Relaxed structures: Ge/Si0.6875Ge0.3125 on Si0.125Ge0.875(001)

Each layer is strained to the substrate's lattice, and an alloy is one quasirandom cell.

A superlattice of the two layers (Ge64Si32), relaxed in r2SCAN:
96
Lattice="7.9521 0 0 0 7.9521 0 0 0 33.2103" pbc="T T T"
Ge 3.966 0.023 0.714
Ge 0.006 3.979 0.696
Ge 3.972 3.956 0.706
Ge 0.011 7.949 0.692
Ge 1.982 0.005 2.136
Ge 5.971 -0.001 2.117
Ge 1.987 3.973 2.129
Ge 5.966 3.978 2.119
Ge 5.968 1.989 3.539
Ge 1.988 5.963 3.545
Ge 5.965 5.965 3.54
Ge 1.985 1.99 3.551
Ge 3.978 1.989 4.961
Ge 7.95 1.988 4.966
Ge 0 5.965 4.962
Ge 3.977 5.964 4.961
Ge 3.977 0 6.38
Ge 7.951 0 6.383
Ge 3.978 3.977 6.381
Ge 7.951 3.978 6.382
Ge 1.989 0 7.8
Ge 5.963 0 7.801
Ge 1.989 3.976 7.8
Ge 5.964 3.977 7.801
Ge 1.989 1.988 9.22
Ge 5.963 1.988 9.219
Ge 1.989 5.965 9.22
Ge 5.963 5.964 9.219
Ge 3.977 1.988 10.639
Ge 7.951 1.987 10.637
Ge 3.977 5.965 10.64
Ge 7.951 5.965 10.638
Ge 3.978 0 12.059
Ge 7.95 0.001 12.058
Ge 3.976 3.976 12.059
Ge 7.951 3.976 12.054
Ge 1.987 0 13.471
Ge 5.964 0.001 13.484
Ge 1.985 3.976 13.472
Ge 5.967 3.975 13.476
Ge 1.985 1.987 14.885
Ge 5.967 1.993 14.904
Ge 1.983 5.965 14.886
Ge 5.968 5.959 14.897
Ge 0.01 1.988 16.324
Ge 3.965 2.008 16.312
Ge 3.971 5.943 16.304
Ge 0.004 5.963 16.325
Si 0.005 0.001 17.692
Si 0.029 3.975 17.685
Si 3.945 3.98 17.687
Ge 3.97 7.947 17.715
Si 6.002 0.003 19.024
Si 1.987 3.996 19.032
Ge 5.963 3.97 19.009
Si 1.949 7.931 19.046
Ge 1.982 1.985 20.397
Ge 5.97 1.958 20.419
Si 1.957 5.966 20.374
Ge 5.996 5.991 20.394
Ge 3.946 6.003 21.746
Si 3.971 1.949 21.768
Si 0.005 2.003 21.776
Si 0.029 5.948 21.754
Si 3.969 0.022 23.146
Si 0.005 3.978 23.075
Ge 3.973 3.952 23.093
Ge 0.009 7.949 23.127
Si 2.011 0.004 24.487
Si 5.943 0.001 24.482
Ge 1.955 3.971 24.479
Ge 5.998 3.976 24.473
Si 1.982 1.961 25.823
Si 5.97 1.966 25.827
Si 1.986 5.99 25.815
Si 5.966 5.987 25.82
Si 0.008 1.972 27.147
Si 3.968 2.005 27.129
Si 3.972 5.946 27.122
Si 0.003 5.981 27.14
Si 0.028 3.977 28.439
Si 3.946 3.98 28.45
Si 0.004 -0.001 28.483
Ge 3.972 7.947 28.487
Si 5.995 0.003 29.812
Si 1.983 3.997 29.796
Ge 5.967 3.971 29.776
Si 1.956 7.931 29.832
Si 1.955 5.958 31.149
Ge 1.982 1.993 31.174
Ge 5.97 1.967 31.198
Ge 5.998 5.983 31.172
Si 3.97 1.984 32.543
Si 0.031 5.96 32.532
Ge 3.945 5.969 32.519
Si 0.006 1.992 32.554
